Relaxed structures: Fm-3m Al(110) on Pm-3n V3Ge(110)

3 cells of Al(110) on 1 of V3Ge(110), with [1-1-2] along [001]; the film is strained by −2.9% and −2.9% in the plane and +3.2% along its normal. The learned potential PET-MAD placed the film on the substrate, for up to three pairs of terminations. DFT then relaxed up to 6 Å on each side of the interface, with the rest of the substrate held and the rest of the film rigid, and the same atoms of each slab alone.

The interface (Al27Ge8V24), relaxed in r2SCAN+rVV10:
59
Lattice="4.7298 0 0 0 6.6889 0 0 0 38.4" pbc="T T F"
Ge 2.365 3.379 6.675
Ge 0.001 6.644 6.673
V 4.729 4.091 7.35
V 2.365 5.938 7.354
V 1.182 1.668 8.226
V 3.55 1.668 8.225
V 2.365 4.26 9.054
V 0.001 5.767 9.052
Ge 2.365 0.009 9.884
Ge 0 3.33 9.882
V 0.001 0.84 10.693
V 2.366 2.503 10.692
V 1.182 5.015 11.537
V 3.551 5.015 11.537
V 2.365 0.836 12.367
V 0 2.508 12.367
Ge 0 0 13.203
Ge 2.365 3.345 13.203
V 4.723 4.182 14.02
V 2.378 5.844 14.014
V 3.542 1.677 14.844
V 1.183 1.68 14.866
V 2.362 4.166 15.713
V 4.722 5.866 15.715
Ge 2.331 0.025 16.471
Ge 0.001 3.318 16.486
V 4.72 0.869 17.424
V 2.328 2.454 17.426
V 3.623 5.096 17.918
V 1.267 4.902 18.32
V 2.533 0.529 19.012
V 4.235 2.753 19.009
Al 0.176 0.332 20.03
Al 1.792 2.73 20.146
Al 3.267 4.929 20.382
Al 0.927 4.876 21.628
Al 2.484 0.468 21.689
Al 4.131 2.611 21.677
Al 0.153 0.422 23.124
Al 1.746 2.674 23.136
Al 3.313 4.894 23.144
Al 2.519 0.433 24.596
Al 4.117 2.667 24.594
Al 0.952 4.893 24.59
Al 0.167 0.434 26.057
Al 1.744 2.664 26.057
Al 3.32 4.894 26.057
Al 2.531 0.434 27.524
Al 4.108 2.664 27.524
Al 0.954 4.894 27.524
Al 0.168 0.432 28.951
Al 1.744 2.662 28.951
Al 3.321 4.891 28.951
Al 2.531 0.428 30.429
Al 4.107 2.658 30.429
Al 0.954 4.888 30.429
Al 0.164 0.428 31.831
Al 1.741 2.658 31.831
Al 3.317 4.888 31.831

The strained slab of Fm-3m Al(110) alone (Al27), relaxed in r2SCAN+rVV10:
27
Lattice="4.7298 0 0 0 6.6889 0 0 0 25.6" pbc="T T F"
Al 0.162 0.449 7.041
Al 1.738 2.679 7.041
Al 3.315 4.908 7.041
Al 2.527 0.45 8.42
Al 4.104 2.679 8.42
Al 0.951 4.909 8.42
Al 0.163 0.45 9.899
Al 1.74 2.68 9.899
Al 3.316 4.91 9.899
Al 2.528 0.451 11.33
Al 4.105 2.681 11.33
Al 0.952 4.911 11.33
Al 0.164 0.453 12.798
Al 1.74 2.682 12.798
Al 3.317 4.912 12.798
Al 2.528 0.453 14.266
Al 4.104 2.682 14.266
Al 0.951 4.912 14.266
Al 0.164 0.45 15.692
Al 1.741 2.68 15.692
Al 3.318 4.91 15.692
Al 2.527 0.447 17.171
Al 4.104 2.676 17.171
Al 0.951 4.906 17.171
Al 0.161 0.447 18.572
Al 1.738 2.676 18.572
Al 3.314 4.906 18.572

The interface (Al27Ge8V24), relaxed in r2SCAN+rVV10:
59
Lattice="4.7298 0 0 0 6.6889 0 0 0 40.32" pbc="T T F"
Ge 0.001 6.681 7.299
V 0.002 4.163 8.104
V 2.366 6.06 8.061
V 3.561 1.657 8.945
V 1.167 1.654 8.95
V 2.363 4.243 9.546
V 4.729 5.768 9.688
Ge 4.728 3.354 10.574
Ge 2.365 6.678 10.582
V 2.364 2.538 11.322
V 0 0.855 11.351
V 1.181 5.018 12.213
V 3.551 5.018 12.213
V 2.365 0.836 13.028
V 0 2.508 13.028
Ge 0 0 13.864
Ge 2.365 3.345 13.864
V 0 4.181 14.7
V 2.365 5.853 14.7
V 1.183 1.676 15.526
V 3.547 1.676 15.509
V 2.373 4.193 16.382
V 4.721 5.844 16.395
Ge 0.015 3.354 17.183
Ge 2.351 6.683 17.18
V 2.385 2.478 18.005
V 4.715 0.869 18.052
V 3.544 5.023 18.826
V 1.173 5.02 18.92
V 2.257 0.843 19.642
V 0.086 2.54 19.656
Ge 2.484 3.267 20.421
Al 4.604 0.083 20.523
Al 0.089 4.213 21.503
Al 2.248 5.846 21.474
Al 1.164 1.68 22.288
Al 2.625 3.816 23.134
Al 4.347 6.218 23.178
Al 3.442 1.665 24.441
Al 0.302 3.826 24.409
Al 1.927 6.151 24.451
Al 1.089 1.649 25.909
Al 2.654 3.889 25.951
Al 4.276 6.095 25.961
Al 3.46 1.647 27.409
Al 0.307 3.877 27.409
Al 1.884 6.107 27.409
Al 1.095 1.647 28.877
Al 2.671 3.877 28.877
Al 4.248 6.107 28.877
Al 3.461 1.645 30.303
Al 0.308 3.875 30.303
Al 1.884 6.105 30.303
Al 1.094 1.642 31.782
Al 2.671 3.871 31.782
Al 4.247 6.101 31.782
Al 3.458 1.642 33.183
Al 0.304 3.871 33.183
Al 1.881 6.101 33.183
